Relaxed point defects in CdLi4Ge2Te2Se5 (P1)

Each is one defect in a periodic cell, named by the atoms that it adds and removes. Nearby atoms may have rearranged, and its site needn't be the most stable one. Unless it was free, the lattice is the bulk crystal's, which may come from another functional.

Ge in place of one Cd atom (Cd3Ge9Li16Se20Te8, charge +2), loosely relaxed in r2SCAN+rVV10:
56
Lattice="-3.6736 -5.029 9.2052 2.2234 -10.914 0.0476 8.3484 6.0873 9.0849" pbc="T T T"
Cd 2.238 -10.881 0.094
Li 1.229 -3.785 1.623
Se -0.11 -1.727 2.058
Ge 2.243 -7.529 2.607
Se 0.935 -5.681 3.175
Li 1.178 -0.762 4.016
Te 2.166 -9.227 4.604
Te 4.629 -3.6 4.661
Li 1.961 -4.575 5.176
Li 4.521 1.041 5.172
Se 5.719 -7.721 5.907
Se 1.09 -2.353 5.918
Se -1.435 -8.07 6.08
Ge 3.508 -8.065 6.56
Ge -1.113 -2.642 6.609
Ge 6.063 -2.584 6.623
Se -0.144 -11.606 7.13
Se 2.264 -6.134 7.103
Se 4.844 -0.511 7.284
Li 2.39 -1.279 7.747
Li -0.031 -6.861 7.816
Li 7.044 -6.749 7.757
Te 8.358 1.134 8.437
Te 3.593 -9.783 8.468
Te -1.037 -4.398 8.49
Te 6.053 -4.284 8.539
Cd 3.369 -4.894 9.179
Ge 5.928 0.543 9.194
Cd 0.969 -10.354 9.25
Se 4.832 2.605 9.83
Se 2.208 -2.575 9.901
Se 9.403 -2.536 9.947
Se -0.203 -8.078 10.036
Li 4.578 -8.632 10.688
Li 7.143 -3.142 10.736
Li -0.1 -3.207 10.779
Se 5.74 -0.949 11.108
Se 0.803 -12.035 11.309
Se 3.247 -6.56 11.253
Ge 3.366 -1.461 11.609
Ge 8.266 -7.118 11.716
Ge 0.991 -6.99 11.78
Se 6.844 -5.305 12.06
Se 4.42 -10.509 12.34
Se -0.222 -5.108 12.416
Li 2.127 -11.136 13.24
Li 4.648 -5.814 13.162
Li 7.13 -0.274 13.283
Te 3.5 -3.241 13.571
Te 5.915 2.208 13.738
Li 7.83 -4.137 14.15
Li 5.467 -9.485 14.363
Se 4.576 -7.273 15.152
Ge 4.635 -2.094 15.649
Se 3.475 -0.157 16.261
Li 5.963 -6.334 16.994

Cd in place of one Li atom (Cd9Ge16Li31Se40Te16, charge +1), relaxed in r2SCAN+rVV10:
112
Lattice="-10.5718 4.8267 -9.1325 -3.6754 -11.4937 -9.0793 -6.1233 -10.5366 9.2472" pbc="T T T"
Se -14.447 -8.321 -16.119
Li -13.069 -7.479 -14.203
Se -10.77 -3.552 -12.407
Se -13.175 -9.036 -12.281
Ge -8.263 -9.265 -11.675
Ge -13.006 -3.859 -11.663
Ge -15.392 -9.347 -11.634
Se -9.519 -7.33 -11.12
Cd -9.42 -2.427 -10.452
Li -14.281 -13.534 -10.384
Li -11.832 -8.041 -10.43
Te -8.184 -10.982 -9.758
Te -12.859 -5.579 -9.766
Te -15.305 -11.078 -9.729
Te -10.511 0.056 -9.724
Cd -8.334 -6.158 -9.052
Cd -10.827 -11.559 -9.001
Cd -3.695 -11.443 -9.031
Se -4.894 -9.177 -8.265
Se -14.461 -14.791 -8.189
Se -12.011 -9.283 -8.233
Se -9.538 -3.87 -8.215
Li -14.318 -9.931 -7.472
Li -7.194 -9.84 -7.494
Li -11.913 -4.422 -7.504
Li -9.381 1.125 -7.471
Li -16.769 -15.443 -7.431
Se -10.988 -13.265 -6.955
Se -8.533 -7.775 -6.97
Se -13.221 -2.35 -6.986
Se -6.078 -2.26 -7.037
Se -18.111 -13.372 -6.928
Se -15.657 -7.863 -6.95
Ge -13.243 -13.713 -6.464
Ge -6.131 -13.613 -6.472
Ge -10.801 -8.215 -6.495
Ge -3.674 -8.099 -6.54
Ge -8.319 -2.7 -6.491
Se -14.484 -11.838 -5.856
Se -7.372 -11.736 -5.877
Se -12.033 -6.331 -5.898
Se -4.915 -6.227 -5.929
Se -9.594 -0.838 -5.944
Se -16.941 -17.345 -5.813
Li -7.165 -6.892 -5.07
Li -11.851 -1.488 -5.072
Li -4.718 -1.383 -5.116
Li -12.071 -17.916 -4.997
Li -16.752 -12.454 -5.048
Li -9.628 -12.403 -5.038
Li -14.288 -6.997 -5.038
Te -5.917 1.088 -4.573
Te -13.277 -15.436 -4.451
Te -6.137 -15.334 -4.477
Te -10.807 -9.924 -4.485
Te -3.692 -9.831 -4.534
Te -8.357 -4.422 -4.51
Li -13.438 -10.743 -3.887
Li -6.34 -10.657 -3.877
Li -11.009 -5.253 -3.891
Li -3.895 -5.141 -3.929
Li -8.559 0.253 -3.931
Li -15.883 -16.319 -3.811
Li -8.77 -16.18 -3.848
Se -11.944 -3.051 -3.154
Se -4.828 -2.942 -3.192
Se -12.173 -19.466 -3.067
Se -9.714 -13.973 -3.117
Se -14.403 -8.569 -3.107
Se -7.271 -8.449 -3.148
Ge -11.918 -14.332 -2.489
Ge -16.632 -8.834 -2.513
Ge -9.491 -8.757 -2.512
Ge -14.164 -3.361 -2.517
Ge -7.04 -3.251 -2.529
Se -10.741 -6.83 -1.959
Se -3.628 -6.725 -2
Se -8.294 -1.322 -1.997
Se -8.512 -17.748 -1.91
Se -13.079 -12.305 -1.926
Se -6.063 -12.236 -1.95
Li -8.373 -12.963 -1.261
Li -13.053 -7.54 -1.267
Li -5.942 -7.443 -1.294
Li -3.488 -1.934 -1.344
Li -10.817 -18.475 -1.22
Te -9.385 -10.5 -0.611
Te -14.083 -5.095 -0.612
Te -6.962 -4.992 -0.635
Te -11.842 -16.011 -0.546
Cd -4.947 -10.986 0.135
Cd -9.606 -5.574 0.119
Cd -2.605 -5.477 0.126
Cd -7.37 -16.489 0.159
Cd -11.995 -11.032 0.235
Se -8.557 -14.215 0.933
Se -13.23 -8.789 0.932
Se -6.108 -8.704 0.895
Se -3.689 -3.165 0.861
Li -5.983 -3.847 1.629
Li -10.852 -14.861 1.715
Li -8.414 -9.35 1.666
Se -9.759 -7.278 2.165
Ge -4.909 -7.642 2.648
Ge -7.347 -13.132 2.661
Ge -12.011 -7.725 2.678
Se -6.142 -5.757 3.233
Se -8.587 -11.26 3.273
Te -4.911 -9.355 4.648
Te -7.378 -14.843 4.683
Li -7.554 -10.171 5.272
Se -7.297 -11.746 7.211

Li in place of one Cd atom (Cd7Ge16Li33Se40Te16, charge -1), relaxed in r2SCAN+rVV10:
112
Lattice="-10.5718 4.8267 -9.1325 -3.6754 -11.4937 -9.0793 -6.1233 -10.5366 9.2472" pbc="T T T"
Se -14.444 -8.334 -16.136
Li -13.068 -7.48 -14.216
Se -13.164 -9.042 -12.291
Se -10.723 -3.522 -12.332
Ge -12.939 -3.844 -11.684
Ge -15.38 -9.357 -11.646
Ge -8.239 -9.268 -11.631
Se -9.489 -7.303 -11.139
Li -9.377 -2.51 -10.482
Li -14.207 -13.534 -10.394
Li -11.787 -8.071 -10.418
Te -8.298 -10.98 -9.756
Te -12.848 -5.592 -9.792
Te -10.419 -0.06 -9.822
Te -15.297 -11.082 -9.732
Cd -8.379 -6.063 -9.052
Li -10.917 -11.551 -8.982
Cd -3.736 -11.453 -9.049
Se -4.906 -9.179 -8.266
Se -9.554 -3.771 -8.29
Se -14.456 -14.788 -8.189
Se -11.97 -9.306 -8.24
Li -9.417 1.085 -7.554
Li -14.256 -9.929 -7.47
Li -7.249 -9.835 -7.55
Li -11.866 -4.423 -7.528
Li -16.756 -15.443 -7.431
Se -10.999 -13.215 -7.045
Se -15.651 -7.872 -6.97
Se -8.544 -7.733 -6.991
Se -13.207 -2.349 -7.018
Se -6.088 -2.25 -7.043
Se -18.109 -13.374 -6.928
Ge -13.192 -13.703 -6.474
Ge -6.134 -13.611 -6.496
Ge -10.826 -8.188 -6.541
Ge -3.675 -8.11 -6.541
Ge -8.347 -2.715 -6.535
Se -14.485 -11.847 -5.864
Se -7.365 -11.731 -5.889
Se -12.027 -6.293 -5.879
Se -4.904 -6.227 -5.934
Se -9.577 -0.824 -5.943
Se -16.935 -17.35 -5.821
Li -9.662 -12.42 -5.111
Li -14.285 -6.987 -5.059
Li -7.166 -6.891 -5.089
Li -11.838 -1.489 -5.095
Li -4.721 -1.38 -5.121
Li -12.072 -17.895 -5.013
Li -16.734 -12.505 -5.017
Te -5.905 1.096 -4.559
Te -13.271 -15.428 -4.456
Te -6.139 -15.333 -4.491
Te -10.818 -9.912 -4.516
Te -3.688 -9.825 -4.532
Te -8.341 -4.424 -4.536
Li -13.45 -10.753 -3.865
Li -6.332 -10.659 -3.888
Li -10.983 -5.231 -3.882
Li -3.877 -5.151 -3.928
Li -8.549 0.209 -3.897
Li -15.897 -16.267 -3.814
Li -8.786 -16.155 -3.848
Se -7.278 -8.455 -3.16
Se -4.819 -2.956 -3.203
Se -12.161 -19.448 -3.091
Se -9.728 -13.941 -3.129
Se -14.403 -8.544 -3.123
Se -11.944 -3.03 -3.148
Ge -7.054 -3.215 -2.55
Ge -11.946 -14.28 -2.488
Ge -16.624 -8.86 -2.479
Ge -9.509 -8.767 -2.537
Ge -14.165 -3.354 -2.521
Se -6.052 -12.243 -1.955
Se -10.736 -6.827 -1.955
Se -3.62 -6.739 -2
Se -8.228 -1.3 -1.952
Se -8.516 -17.741 -1.911
Se -13.184 -12.336 -1.925
Li -8.377 -12.951 -1.273
Li -13.054 -7.54 -1.268
Li -5.938 -7.447 -1.311
Li -3.532 -1.88 -1.342
Li -10.834 -18.462 -1.222
Te -6.956 -4.999 -0.676
Te -11.855 -15.997 -0.566
Te -9.414 -10.495 -0.617
Te -14.105 -5.089 -0.613
Cd -4.912 -10.99 0.123
Cd -9.586 -5.555 0.114
Cd -2.494 -5.46 0.072
Cd -7.364 -16.491 0.165
Cd -12.053 -11.082 0.159
Se -3.67 -3.193 0.846
Se -8.553 -14.212 0.929
Se -13.229 -8.801 0.928
Se -6.099 -8.71 0.888
Li -8.416 -9.353 1.648
Li -6.013 -3.808 1.599
Li -10.863 -14.856 1.697
Se -9.758 -7.279 2.149
Ge -4.894 -7.623 2.625
Ge -7.338 -13.14 2.667
Ge -12.01 -7.743 2.682
Se -6.131 -5.741 3.214
Se -8.576 -11.259 3.269
Te -4.908 -9.338 4.632
Te -7.359 -14.858 4.673
Li -7.558 -10.169 5.283
Se -7.313 -11.765 7.207
